Relaxed point defects in Ta3Rb3W13S32 (P-6m2)

Each is one defect in a periodic cell, named by the atoms that it adds and removes. Nearby atoms may have rearranged, and its site needn't be the most stable one. Unless it was free, the lattice is the bulk crystal's, which may come from another functional.

One interstitial S atom (Rb6S65Ta6W26, charge -4), loosely relaxed in r2SCAN+rVV10:
103
Lattice="6.4044 -11.0928 0 -6.4044 -11.0928 0 0 0 -17.1038" pbc="T T T"
W -3.25 -11.085 -17.053
Ta -0.002 -11.12 -17.06
W 3.244 -11.093 -17.053
W -4.804 -8.404 -17.053
W 4.808 -8.399 -17.053
W -1.616 -8.347 -17.073
W 1.614 -8.345 -17.073
Ta -3.211 -5.57 -17.06
W 0.001 -5.56 -17.074
Ta 3.211 -5.568 -17.06
W -1.578 -2.766 -17.053
W 1.573 -2.764 -17.053
W -0.002 -16.521 -17.048
W -1.497 -13.951 -17.046
W 1.507 -13.943 -17.045
W -0.002 -0.026 -17.05
S -0.001 -20.384 -15.493
S -1.545 -17.613 -15.51
S 1.542 -17.615 -15.512
S -3.195 -14.763 -15.504
S 3.196 -14.767 -15.503
S -1.651 -12.072 -15.51
S 1.644 -12.068 -15.506
S -4.819 -12.033 -15.492
S 4.816 -12.034 -15.491
S -3.192 -9.261 -15.487
S 3.193 -9.263 -15.493
S -0.001 -9.237 -15.511
S -1.577 -6.51 -15.508
S 1.576 -6.509 -15.507
S -0.001 -3.726 -15.507
S 0.005 -14.8 -15.354
Rb 3.113 -16.658 -12.811
Rb -3.119 -16.645 -12.811
Rb -0.014 -11.195 -12.811
S 0.013 -14.772 -10.363
S 0.002 -20.382 -10.17
S -1.533 -17.609 -10.155
S 1.535 -17.612 -10.15
S -3.194 -14.756 -10.163
S 3.201 -14.76 -10.163
S -1.653 -12.064 -10.152
S 1.651 -12.059 -10.157
S -4.817 -12.025 -10.173
S 4.819 -12.027 -10.174
S -3.186 -9.25 -10.19
S 3.195 -9.253 -10.179
S 0.002 -9.226 -10.154
S -1.573 -6.503 -10.158
S 1.58 -6.502 -10.159
S 0.003 -3.716 -10.156
Ta -3.185 -16.655 -8.608
W 0 -16.448 -8.627
W -1.465 -13.964 -8.625
W 1.489 -13.95 -8.625
W -3.254 -11.064 -8.611
Ta 0 -11.111 -8.607
W 3.252 -11.078 -8.611
W -4.795 -8.413 -8.612
W 4.811 -8.403 -8.612
W -1.615 -8.34 -8.593
W 1.619 -8.338 -8.593
Ta -3.212 -5.566 -8.608
W 0.004 -5.553 -8.593
W -1.576 -2.756 -8.611
W 1.579 -2.753 -8.611
W 0.002 -0.022 -8.612
S 0.002 -20.38 -7.055
S -1.523 -17.605 -7.081
S 1.525 -17.608 -7.084
S -3.185 -14.75 -7.07
S 3.193 -14.755 -7.069
S -1.653 -12.075 -7.079
S 1.651 -12.069 -7.074
S -4.816 -12.026 -7.05
S 0.003 -3.702 -7.054
S 4.819 -12.027 -7.049
S -3.199 -9.257 -7.021
S 3.209 -9.259 -7.033
S 0.002 -9.243 -7.031
S -1.589 -6.494 -7.027
S 1.597 -6.493 -7.025
S 0.013 -14.775 -6.911
Rb -2.821 -16.475 -4.303
Rb 2.84 -16.499 -4.302
Rb -0.011 -11.471 -4.306
S 0.018 -14.77 -3.805
S 0.004 -14.803 -1.583
S -0.002 -20.385 -1.506
S -1.544 -17.619 -1.496
S 1.541 -17.621 -1.495
S -3.198 -14.758 -1.499
S 3.196 -14.762 -1.5
S -1.654 -12.073 -1.497
S 1.648 -12.07 -1.499
S -4.821 -12.033 -1.507
S 4.817 -12.034 -1.508
S -3.206 -9.269 -1.529
S 3.207 -9.27 -1.522
S -0.001 -9.25 -1.531
S -1.591 -6.502 -1.537
S 1.591 -6.501 -1.538
S -0.001 -3.709 -1.509

One interstitial S atom (Rb6S65Ta6W26, charge +1, atomic moments summing to 0.8 μB), loosely relaxed in r2SCAN+rVV10:
103
Lattice="6.4044 -11.0928 0 -6.4044 -11.0928 0 0 0 -17.1038" pbc="T T T"
W -1.607 -13.855 -17.083
W -1.572 -2.732 -17.068
W -0.018 -22.088 -16.997
W -3.214 -10.99 -16.999
W 1.582 -2.878 -16.955
S -1.571 -17.573 -15.621
S 1.566 -17.538 -15.587
S -3.111 -14.915 -15.557
S 0.014 -14.787 -15.572
S 3.195 -14.748 -15.56
S 1.641 -12.019 -15.556
S 0.01 -9.188 -15.596
S 3.201 -9.213 -15.605
S -3.134 -9.071 -15.555
S -1.567 -6.483 -15.61
S 1.58 -6.518 -15.62
S -0.077 -20.174 -15.549
S -1.634 -12.019 -15.509
S 4.8 -11.986 -15.5
S -0.092 -3.861 -15.548
S -4.811 -11.15 -15.107
S -4.839 -13.069 -14.627
Rb 0.034 -11.066 -12.82
Rb 3.206 -5.674 -12.818
Rb -3.192 -5.561 -12.829
S -0.005 -20.36 -10.13
S -1.568 -17.604 -10.126
S 1.563 -17.601 -10.131
S -3.214 -14.76 -10.141
S -0.002 -14.802 -10.131
S 3.206 -14.755 -10.132
S -4.823 -12.017 -10.138
S -1.647 -12.04 -10.138
S 1.641 -12.04 -10.13
S 4.813 -12.017 -10.132
S -3.213 -9.254 -10.126
S 3.204 -9.255 -10.121
S -0.004 -9.217 -10.125
S -1.576 -6.498 -10.128
S 1.565 -6.499 -10.126
S -0.006 -3.701 -10.129
W -0.003 -16.639 -8.573
W -1.597 -13.878 -8.583
W 1.588 -13.876 -8.577
W -3.234 -11.095 -8.58
Ta -0.004 -11.102 -8.574
W 3.226 -11.095 -8.573
W -4.817 -8.352 -8.573
W 4.81 -8.353 -8.57
W -1.618 -8.334 -8.569
W 1.609 -8.334 -8.566
Ta -3.207 -5.553 -8.573
Ta 3.199 -5.554 -8.574
W -0.004 -5.54 -8.571
W -1.585 -2.758 -8.577
W 1.579 -2.76 -8.583
W -0.004 -0.008 -8.576
S -0.003 -20.364 -7.016
S -1.571 -17.6 -7.014
S 1.563 -17.601 -7.015
S -0.006 -14.797 -7.024
S 3.206 -14.75 -7.023
S -3.214 -14.75 -7.028
S -4.821 -12.02 -7.024
S -1.651 -12.044 -7.025
S 1.639 -12.042 -7.018
S 4.815 -12.019 -7.019
S -3.215 -9.26 -7.022
S 3.207 -9.259 -7.018
S -0.006 -9.225 -7.011
S -1.578 -6.495 -7.011
S 1.569 -6.494 -7.01
S -0.002 -3.694 -7.025
Rb -3.201 -16.568 -4.33
Rb 3.179 -16.583 -4.331
Rb -0.037 -11.158 -4.312
S 1.568 -6.508 -1.663
S 0.016 -20.364 -1.562
S -1.543 -17.575 -1.648
S 1.572 -17.571 -1.605
S -0.014 -14.739 -1.57
S 3.237 -14.701 -1.566
S 1.647 -12.022 -1.57
S -3.226 -9.257 -1.558
S 3.216 -9.278 -1.61
S -0.005 -9.244 -1.617
S -1.586 -6.474 -1.643
S -3.236 -14.71 -1.543
S -1.697 -12.005 -1.516
S 4.87 -11.985 -1.508
S 0.018 -3.653 -1.525
S -4.819 -12.043 -1.296
W -1.606 -19.4 -0.073
W 0.003 -16.601 -0.055
Ta 3.207 -16.616 -0.051
W -1.596 -8.295 -0.069
W 1.615 -8.334 -0.076
W 0 -5.571 -0.076
Ta 3.203 -5.585 -0.093
W 1.591 -19.388 -0.018
W 1.597 -13.85 -0.017
Ta -0.003 -11.089 -0.009
W 3.234 -11.08 -0.005

One interstitial S atom (Rb6S65Ta6W26, charge -3, atomic moments summing to 0.8 μB), relaxed in r2SCAN+rVV10:
103
Lattice="6.4044 -11.0928 0 -6.4044 -11.0928 0 0 0 -17.1038" pbc="T T T"
W 0 -16.547 -17.052
W -3.246 -11.093 -17.053
Ta -0.001 -11.121 -17.063
W 3.242 -11.098 -17.053
W -4.807 -8.395 -17.053
W 4.81 -8.392 -17.053
W -1.615 -8.348 -17.075
W 1.614 -8.347 -17.075
Ta -3.209 -5.569 -17.062
W 0 -5.558 -17.075
Ta 3.209 -5.568 -17.062
W -1.577 -2.766 -17.052
W 1.575 -2.765 -17.053
W -1.511 -13.942 -17.05
W 1.514 -13.939 -17.049
W -0.001 -0.024 -17.05
S -0.001 -20.381 -15.493
S -1.549 -17.612 -15.51
S 1.547 -17.614 -15.511
S -3.195 -14.764 -15.506
S 3.195 -14.766 -15.505
S -1.648 -12.072 -15.509
S 1.644 -12.071 -15.507
S -4.819 -12.033 -15.492
S 4.817 -12.033 -15.492
S -3.194 -9.263 -15.494
S 3.194 -9.264 -15.497
S -0.001 -9.236 -15.515
S -1.574 -6.511 -15.511
S 1.573 -6.511 -15.511
S -0.001 -3.726 -15.507
S 0.002 -14.808 -15.379
Rb -3.153 -16.656 -12.841
Rb 3.148 -16.665 -12.84
Rb -0.01 -11.157 -12.842
S 0.01 -14.776 -10.255
S 0.003 -20.378 -10.167
S -1.551 -17.61 -10.162
S 1.552 -17.615 -10.158
S -3.204 -14.765 -10.167
S 3.21 -14.767 -10.166
S -4.814 -12.027 -10.171
S -1.648 -12.049 -10.161
S 1.648 -12.044 -10.166
S 4.819 -12.027 -10.172
S -3.188 -9.251 -10.181
S 3.2 -9.253 -10.166
S 0.003 -9.222 -10.153
S -1.57 -6.504 -10.156
S 1.575 -6.504 -10.157
S 0.004 -3.715 -10.152
W -0.002 -16.539 -8.62
W -1.542 -13.917 -8.621
W 1.562 -13.903 -8.621
W -3.24 -11.072 -8.61
Ta 0.001 -11.106 -8.606
W 3.24 -11.088 -8.61
W -4.795 -8.399 -8.61
W 4.814 -8.385 -8.61
W -1.614 -8.34 -8.591
W 1.617 -8.337 -8.59
Ta -3.206 -5.566 -8.605
W 0.004 -5.552 -8.59
Ta 3.212 -5.564 -8.605
W -1.582 -2.764 -8.61
W 1.589 -2.762 -8.61
W 0.003 -0.023 -8.611
S 0.003 -20.378 -7.055
S -1.542 -17.608 -7.065
S 1.543 -17.613 -7.069
S -3.197 -14.759 -7.061
S 3.203 -14.761 -7.06
S -1.65 -12.057 -7.065
S 1.65 -12.052 -7.061
S -4.814 -12.027 -7.05
S 0.003 -3.699 -7.055
S 0.011 -14.776 -7.007
S 4.819 -12.028 -7.05
S -3.201 -9.259 -7.027
S 3.213 -9.261 -7.041
S 0.002 -9.24 -7.028
S -1.585 -6.497 -7.024
S 1.592 -6.495 -7.02
Rb -2.845 -16.472 -4.277
Rb 2.849 -16.483 -4.273
Rb -0.008 -11.485 -4.271
S 0.008 -14.788 -3.848
S 0.001 -14.81 -1.577
S -0.001 -20.383 -1.506
S -1.549 -17.62 -1.501
S 1.547 -17.621 -1.5
S -3.2 -14.759 -1.501
S 3.199 -14.76 -1.501
S -1.653 -12.07 -1.501
S 1.65 -12.07 -1.501
S -4.821 -12.033 -1.507
S 4.818 -12.033 -1.507
S -3.209 -9.271 -1.524
S -0.001 -9.251 -1.534
S 3.209 -9.273 -1.52
S -1.588 -6.503 -1.537
S 1.587 -6.503 -1.538
S -0.001 -3.708 -1.509

Rb in place of one Ta atom (Rb7S64Ta5W26, charge +2), relaxed in r2SCAN+rVV10:
102
Lattice="6.4044 -11.0928 0 -6.4044 -11.0928 0 0 0 -17.1038" pbc="T T T"
Rb 3.207 -16.578 -17.064
S 0.091 -14.832 -15.597
S -3.206 -14.736 -15.553
S -1.647 -12.051 -15.553
S -4.803 -12.027 -15.551
S -3.199 -9.198 -15.587
S -0.077 -3.737 -15.598
S -0.061 -20.413 -15.531
S 1.262 -17.793 -15.457
S -1.659 -17.628 -15.534
S 1.626 -11.913 -15.533
S 4.842 -11.894 -15.526
S 0.084 -9.28 -15.531
S 3.219 -9.242 -15.524
S 1.677 -6.531 -15.528
S 3.231 -14.31 -15.425
S -1.251 -6.681 -15.448
Rb 3.201 -16.632 -12.9
Rb -3.195 -16.588 -12.787
Rb -0.049 -11.12 -12.787
S -0.002 -20.352 -10.108
S -1.567 -17.593 -10.108
S 1.567 -17.591 -10.111
S -0.001 -14.791 -10.105
S -3.214 -14.742 -10.104
S 3.208 -14.747 -10.11
S -4.823 -12.007 -10.108
S -1.65 -12.033 -10.104
S 1.643 -12.033 -10.107
S 4.815 -12.009 -10.107
S -3.214 -9.246 -10.104
S -0.002 -9.212 -10.105
S 3.209 -9.247 -10.104
S -1.579 -6.484 -10.11
S 1.571 -6.486 -10.108
S -0.004 -3.688 -10.104
Ta -3.201 -16.634 -8.554
W 0.001 -16.631 -8.554
Ta 3.197 -16.633 -8.553
W -1.594 -13.868 -8.554
W 1.593 -13.868 -8.553
W -3.235 -11.082 -8.554
Ta -0.002 -11.097 -8.554
W 3.228 -11.083 -8.553
W 6.401 -11.09 -8.553
W -4.816 -8.341 -8.553
W -1.613 -8.32 -8.554
W 1.61 -8.322 -8.554
W 4.812 -8.344 -8.553
W -0.003 -5.534 -8.554
W -1.585 -2.75 -8.553
W 1.577 -2.748 -8.554
S -0.002 -20.352 -6.998
S -1.567 -17.593 -7
S 1.566 -17.591 -6.995
S -0.001 -14.791 -7.002
S -3.213 -14.742 -7.003
S 3.208 -14.747 -6.997
S -4.822 -12.007 -6.999
S -1.651 -12.033 -7.003
S 1.643 -12.032 -7
S 4.815 -12.009 -6.999
S -3.213 -9.246 -7.003
S -0.002 -9.212 -7.002
S 3.208 -9.247 -7.003
S -1.579 -6.485 -6.997
S 1.571 -6.486 -6.999
S -0.004 -3.689 -7.003
Rb -3.196 -16.586 -4.323
Rb -0.053 -11.116 -4.324
Rb 3.201 -16.634 -4.206
S 3.23 -14.339 -1.67
S -0.055 -20.409 -1.586
S 1.285 -17.779 -1.635
S -1.654 -17.626 -1.584
S -3.207 -14.734 -1.563
S -1.65 -12.052 -1.564
S -4.801 -12.028 -1.565
S 1.628 -11.919 -1.587
S 4.841 -11.901 -1.592
S 0.077 -9.273 -1.584
S 3.219 -9.24 -1.597
S -1.274 -6.667 -1.643
S 1.67 -6.528 -1.588
S 0.09 -14.833 -1.515
S -3.198 -9.195 -1.521
S -0.077 -3.739 -1.511
W 1.461 -19.502 -0.001
W -0.111 -16.748 -0.003
Ta -3.199 -16.634 -0.008
W -1.568 -13.888 -0.006
W 1.633 -13.688 -0.005
W 4.79 -13.656 -0.003
W -6.396 -11.091 -0.008
W -3.222 -11.083 -0.005
Ta -0.002 -11.094 -0.009
W 3.234 -11.022 -0.009
W -1.467 -8.389 0
W 1.667 -8.355 -0.007
W 4.778 -8.368 -0.008
W 0.123 -5.658 -0.002
W 1.57 -2.768 -0.005

Rb in place of one Ta atom (Rb7S64Ta5W26, charge -2), relaxed in r2SCAN+rVV10:
102
Lattice="6.4044 -11.0928 0 -6.4044 -11.0928 0 0 0 -17.1038" pbc="T T T"
S 0.051 -14.829 -15.588
S -3.197 -9.221 -15.587
S -0.023 -3.726 -15.587
S -0.059 -20.424 -15.53
S 1.28 -17.789 -15.469
S -1.65 -17.639 -15.533
S -3.2 -14.747 -15.547
S 3.227 -14.419 -15.459
S -1.65 -12.058 -15.545
S -4.803 -12.029 -15.549
S 1.631 -11.96 -15.534
S 4.837 -11.948 -15.533
S 0.077 -9.285 -15.53
S 3.217 -9.266 -15.518
S -1.282 -6.667 -15.465
S 1.659 -6.538 -15.533
Rb -3.207 -5.56 -13.086
Rb -3.204 -16.596 -12.9
Rb -0.04 -11.134 -12.898
S -0.002 -20.351 -10.11
S -1.57 -17.591 -10.115
S 1.571 -17.589 -10.119
S 0 -14.792 -10.105
S 3.207 -14.756 -10.117
S -3.211 -14.75 -10.111
S -4.819 -12.01 -10.111
S -1.644 -12.033 -10.112
S 1.639 -12.034 -10.113
S 4.814 -12.012 -10.111
S -3.21 -9.247 -10.104
S -0.002 -9.215 -10.115
S 3.207 -9.249 -10.105
S -1.58 -6.486 -10.12
S 1.571 -6.488 -10.117
S -0.003 -3.692 -10.104
W 0.001 -16.634 -8.553
W -1.595 -13.87 -8.553
W 1.596 -13.871 -8.553
W -3.23 -11.088 -8.553
Ta -0.001 -11.092 -8.553
W 3.225 -11.089 -8.553
W 6.402 -11.092 -8.553
W -4.813 -8.338 -8.553
W -1.614 -8.322 -8.553
W 1.611 -8.326 -8.553
W 4.81 -8.342 -8.553
Ta -3.203 -5.547 -8.553
W -0.004 -5.535 -8.553
Ta 3.2 -5.548 -8.553
W -1.59 -2.755 -8.553
W 1.582 -2.753 -8.553
S -0.002 -20.351 -6.996
S -1.57 -17.591 -6.992
S 1.571 -17.589 -6.988
S 0 -14.792 -7.001
S 3.207 -14.756 -6.989
S -3.211 -14.75 -6.995
S -4.819 -12.01 -6.995
S -1.644 -12.033 -6.995
S 1.639 -12.034 -6.993
S 4.814 -12.012 -6.995
S -3.21 -9.247 -7.002
S -0.002 -9.215 -6.991
S 3.207 -9.249 -7.001
S -1.58 -6.486 -6.986
S 1.571 -6.488 -6.99
S -0.003 -3.692 -7.002
Rb -3.205 -16.596 -4.208
Rb -0.041 -11.134 -4.21
Rb -3.206 -5.559 -4.026
S 1.269 -17.796 -1.652
S 3.227 -14.406 -1.661
S -1.271 -6.675 -1.655
S -0.061 -20.427 -1.578
S -1.653 -17.641 -1.576
S -3.2 -14.747 -1.562
S -1.649 -12.057 -1.562
S -4.803 -12.028 -1.558
S 1.63 -11.956 -1.573
S 4.837 -11.945 -1.575
S 0.079 -9.287 -1.576
S 3.217 -9.267 -1.588
S 1.662 -6.54 -1.576
S 0.05 -14.827 -1.524
S -3.197 -9.223 -1.523
S -0.022 -3.725 -1.525
W 1.474 -19.517 -0.004
W -0.107 -16.724 -0.005
Rb 3.198 -16.642 -0.022
W -1.57 -13.892 -0.003
W 1.614 -13.75 -0.004
W 4.826 -13.729 -0.004
W -3.219 -11.089 -0.002
Ta 0.005 -11.107 -0.001
W 3.233 -11.053 -0.001
W -1.484 -8.395 -0.004
W 1.667 -8.372 -0.001
W 4.774 -8.386 -0.002
W 0.113 -5.618 -0.005
Ta 3.206 -5.565 -0.002
W 1.582 -2.774 -0.003
W -0.004 -0.01 -0.001

Rb in place of one Ta atom (Rb7S64Ta5W26, charge -4, atomic moments summing to 1.5 μB), relaxed in r2SCAN+rVV10:
102
Lattice="6.4044 -11.0928 0 -6.4044 -11.0928 0 0 0 -17.1038" pbc="T T T"
S 0.052 -14.834 -15.589
S -4.805 -12.033 -15.55
S -3.196 -9.229 -15.588
S -0.021 -3.732 -15.588
S -0.054 -20.421 -15.53
S -1.641 -17.642 -15.532
S -3.199 -14.754 -15.544
S -1.647 -12.062 -15.544
S 1.633 -11.968 -15.532
S 4.833 -11.957 -15.532
S 0.071 -9.283 -15.529
S 3.217 -9.268 -15.521
S 1.652 -6.54 -15.53
S 1.289 -17.79 -15.439
S 3.227 -14.435 -15.435
S -1.294 -6.666 -15.435
Rb 3.176 -16.653 -13.066
Rb -3.178 -16.612 -12.896
Rb -0.042 -11.149 -12.893
S 0.011 -14.763 -10.181
S -0.003 -20.354 -10.11
S -1.557 -17.585 -10.109
S 1.551 -17.586 -10.108
S 3.2 -14.754 -10.116
S -3.204 -14.747 -10.11
S -4.82 -12.006 -10.113
S -1.652 -12.038 -10.104
S 1.638 -12.031 -10.111
S 4.811 -12.009 -10.114
S -3.202 -9.234 -10.128
S -0.004 -9.213 -10.115
S 3.204 -9.239 -10.113
S -1.584 -6.481 -10.121
S 1.575 -6.483 -10.119
S -0.003 -3.686 -10.1
Ta -3.199 -16.638 -8.554
Ta 3.194 -16.639 -8.554
W -0.005 -16.53 -8.554
W -1.542 -13.906 -8.554
W 1.564 -13.885 -8.554
W -4.819 -13.834 -8.554
W 4.809 -13.841 -8.554
W -3.246 -11.053 -8.554
Ta -0.005 -11.09 -8.554
W 3.23 -11.074 -8.554
W 6.4 -11.093 -8.554
W -4.802 -8.367 -8.554
W 4.811 -8.356 -8.554
W -1.619 -8.32 -8.554
W 1.611 -8.32 -8.554
W -0.004 -5.534 -8.554
S -0.003 -20.354 -6.998
S -1.557 -17.585 -6.998
S 1.551 -17.586 -6.999
S 3.2 -14.755 -6.992
S -3.204 -14.747 -6.997
S -4.82 -12.006 -6.994
S -1.652 -12.038 -7.004
S 1.637 -12.031 -6.997
S 4.811 -12.009 -6.994
S -3.202 -9.234 -6.98
S -0.004 -9.213 -6.993
S 3.204 -9.239 -6.995
S -1.584 -6.481 -6.987
S 1.575 -6.483 -6.989
S -0.003 -3.686 -7.007
S 0.012 -14.763 -6.927
Rb -3.178 -16.611 -4.213
Rb -0.042 -11.149 -4.215
Rb 3.176 -16.653 -4.044
S 1.285 -17.792 -1.674
S 3.227 -14.429 -1.679
S -1.289 -6.669 -1.679
S -0.055 -20.422 -1.579
S -1.642 -17.643 -1.576
S -3.199 -14.754 -1.565
S -1.646 -12.062 -1.564
S -4.805 -12.032 -1.558
S 1.632 -11.967 -1.576
S 4.833 -11.956 -1.576
S 0.073 -9.284 -1.579
S 3.217 -9.269 -1.586
S 1.653 -6.54 -1.579
S 0.051 -14.833 -1.521
S -3.196 -9.23 -1.522
S -0.021 -3.732 -1.522
W 1.485 -19.521 -0.003
W -0.1 -16.724 -0.004
W -1.57 -13.898 -0.002
W 1.612 -13.76 -0.003
W 4.829 -13.739 -0.004
W -3.218 -11.095 -0.002
Ta 0.009 -11.108 -0.002
W 3.232 -11.06 -0.002
W 6.395 -11.103 -0.002
W -1.493 -8.398 -0.003
W 1.663 -8.371 -0.002
W 4.778 -8.386 -0.002
Rb -3.207 -5.556 -0.01
W 0.107 -5.619 -0.004
Ta 3.206 -5.573 -0.002
W 1.584 -2.78 -0.003

Rb in place of one Ta atom (Rb7S64Ta5W26, charge +1, atomic moments summing to 0.9 μB), relaxed in r2SCAN+rVV10:
102
Lattice="6.4044 -11.0928 0 -6.4044 -11.0928 0 0 0 -17.1038" pbc="T T T"
Rb 3.198 -16.585 -17.056
S 0.088 -14.83 -15.596
S -3.202 -14.737 -15.552
S -1.644 -12.051 -15.552
S -4.801 -12.026 -15.552
S -3.198 -9.205 -15.586
S -0.064 -3.73 -15.597
S -0.059 -20.413 -15.534
S -1.659 -17.628 -15.534
S 1.627 -11.914 -15.532
S 4.843 -11.898 -15.529
S 0.081 -9.278 -15.533
S 3.219 -9.242 -15.524
S 1.675 -6.529 -15.531
S 1.26 -17.795 -15.449
S 3.234 -14.318 -15.424
S -1.255 -6.675 -15.446
Rb 3.201 -16.633 -12.901
Rb -3.199 -16.592 -12.789
Rb -0.048 -11.115 -12.788
S -0.003 -20.351 -10.11
S -1.568 -17.591 -10.111
S 1.566 -17.589 -10.115
S -0.002 -14.79 -10.107
S -3.214 -14.743 -10.107
S 3.206 -14.748 -10.113
S -4.823 -12.007 -10.111
S -1.65 -12.032 -10.108
S 1.641 -12.032 -10.11
S 4.813 -12.009 -10.11
S -3.214 -9.245 -10.105
S -0.003 -9.21 -10.11
S 3.207 -9.247 -10.106
S -1.579 -6.484 -10.115
S 1.569 -6.486 -10.113
S -0.005 -3.688 -10.105
W 0 -16.63 -8.554
Ta 3.198 -16.635 -8.554
W -1.595 -13.868 -8.554
W 1.592 -13.868 -8.554
W -3.235 -11.083 -8.554
Ta -0.003 -11.093 -8.554
W 3.226 -11.085 -8.554
W 6.4 -11.09 -8.554
W -4.816 -8.339 -8.554
W -1.616 -8.321 -8.554
W 1.611 -8.323 -8.554
W 4.81 -8.342 -8.554
W -0.005 -5.531 -8.554
Ta 3.2 -5.543 -8.554
W -1.588 -2.75 -8.554
W 1.577 -2.748 -8.554
S -0.003 -20.351 -6.998
S -1.569 -17.591 -6.997
S 1.566 -17.589 -6.993
S -0.002 -14.79 -7.001
S -3.214 -14.742 -7.001
S 3.206 -14.748 -6.995
S -4.823 -12.007 -6.997
S -1.65 -12.032 -7.001
S 1.64 -12.032 -6.997
S 4.814 -12.008 -6.998
S -3.213 -9.245 -7.003
S -0.003 -9.21 -6.998
S 3.207 -9.247 -7.002
S -1.579 -6.485 -6.993
S 1.569 -6.486 -6.996
S -0.005 -3.688 -7.003
Rb -3.199 -16.591 -4.322
Rb -0.05 -11.112 -4.322
Rb 3.201 -16.633 -4.204
S 3.233 -14.352 -1.665
S -0.053 -20.408 -1.584
S 1.288 -17.778 -1.639
S -1.652 -17.625 -1.583
S -3.202 -14.735 -1.564
S -1.646 -12.052 -1.565
S -4.799 -12.027 -1.564
S 1.629 -11.922 -1.587
S 4.842 -11.906 -1.589
S 0.075 -9.271 -1.584
S 3.219 -9.241 -1.597
S -1.283 -6.658 -1.641
S 1.667 -6.526 -1.586
S 0.088 -14.831 -1.513
S -3.198 -9.202 -1.522
S -0.065 -3.732 -1.512
W 1.469 -19.5 -0.001
W -0.106 -16.748 -0.002
Ta -3.198 -16.635 -0.008
W -1.565 -13.888 -0.005
W 1.637 -13.692 -0.002
W 4.798 -13.665 -0.002
W -6.395 -11.091 -0.009
W -3.219 -11.084 -0.005
Ta -0.001 -11.095 -0.009
W 3.234 -11.023 -0.009
W -1.473 -8.382 -0.001
W 1.667 -8.355 -0.008
W 4.777 -8.368 -0.008
W 0.118 -5.65 -0.002
W 1.575 -2.768 -0.005

Rb in place of one Ta atom (Rb7S64Ta5W26, charge -1, atomic moments summing to 0.9 μB), loosely relaxed in r2SCAN+rVV10:
102
Lattice="6.4044 -11.0928 0 -6.4044 -11.0928 0 0 0 -17.1038" pbc="T T T"
S 0.082 -14.849 -15.597
S -3.197 -9.243 -15.582
S -0.039 -3.74 -15.592
S -0.048 -20.423 -15.534
S 1.295 -17.801 -15.459
S -1.647 -17.646 -15.529
S -3.195 -14.758 -15.548
S -1.64 -12.074 -15.546
S -4.801 -12.044 -15.549
S 1.63 -11.943 -15.529
S 4.841 -11.934 -15.531
S 0.066 -9.28 -15.533
S 3.218 -9.26 -15.517
S -1.308 -6.666 -15.467
S 1.655 -6.542 -15.529
S 3.236 -14.37 -15.424
Rb 3.196 -16.639 -13.003
Rb -3.206 -16.607 -12.852
Rb -0.046 -11.117 -12.851
S -0.003 -20.351 -10.11
S -1.57 -17.592 -10.113
S 1.568 -17.589 -10.118
S -0.002 -14.792 -10.106
S 3.206 -14.753 -10.116
S -3.213 -14.748 -10.111
S -4.821 -12.01 -10.111
S -1.646 -12.033 -10.111
S 1.638 -12.033 -10.113
S 4.813 -12.011 -10.111
S -3.212 -9.247 -10.105
S -0.004 -9.213 -10.114
S 3.206 -9.248 -10.106
S -1.58 -6.486 -10.12
S 1.569 -6.488 -10.116
S -0.005 -3.691 -10.105
W 0 -16.632 -8.553
Ta 3.2 -16.639 -8.553
W -1.596 -13.87 -8.553
W 1.593 -13.87 -8.553
W -3.233 -11.087 -8.553
Ta -0.003 -11.092 -8.553
W 3.225 -11.088 -8.553
W 6.401 -11.092 -8.553
W -4.815 -8.339 -8.553
W -1.617 -8.322 -8.554
W 1.611 -8.325 -8.553
W 4.809 -8.342 -8.553
W -0.005 -5.533 -8.553
Ta 3.198 -5.547 -8.554
W -1.59 -2.754 -8.553
W 1.58 -2.752 -8.553
S -0.003 -20.351 -6.997
S -1.57 -17.592 -6.993
S 1.568 -17.589 -6.989
S -0.002 -14.792 -7
S 3.206 -14.753 -6.99
S -3.213 -14.748 -6.996
S -4.821 -12.01 -6.996
S -1.647 -12.033 -6.996
S 1.638 -12.033 -6.994
S 4.813 -12.011 -6.996
S -3.212 -9.247 -7.002
S -0.004 -9.213 -6.993
S 3.206 -9.248 -7.001
S -1.58 -6.486 -6.987
S 1.569 -6.488 -6.991
S -0.005 -3.691 -7.002
Rb -3.206 -16.607 -4.256
Rb -0.046 -11.117 -4.257
Rb 3.197 -16.638 -4.107
S 1.285 -17.808 -1.661
S 3.236 -14.357 -1.695
S -1.298 -6.672 -1.653
S -0.051 -20.425 -1.574
S -1.65 -17.647 -1.579
S -3.194 -14.759 -1.56
S -1.64 -12.073 -1.562
S -4.802 -12.043 -1.558
S 1.629 -11.94 -1.578
S 4.841 -11.931 -1.576
S 0.069 -9.283 -1.574
S 3.218 -9.261 -1.589
S 1.658 -6.543 -1.578
S 0.082 -14.849 -1.514
S -3.197 -9.245 -1.529
S -0.038 -3.74 -1.519
W 1.493 -19.522 -0.004
W -0.095 -16.762 -0.004
Rb 3.181 -16.583 -0.021
W -1.56 -13.907 -0.002
W 1.639 -13.723 -0.004
W 4.817 -13.708 -0.004
W -3.216 -11.107 -0.002
Ta 0 -11.107 -0.001
W 3.233 -11.043 -0.001
W -1.501 -8.395 -0.004
W 1.665 -8.37 -0.001
W 4.777 -8.386 -0.001
W 0.1 -5.647 -0.004
Ta 3.207 -5.568 -0.001
W 1.582 -2.787 -0.003
W 0.005 -0.013 -0.001
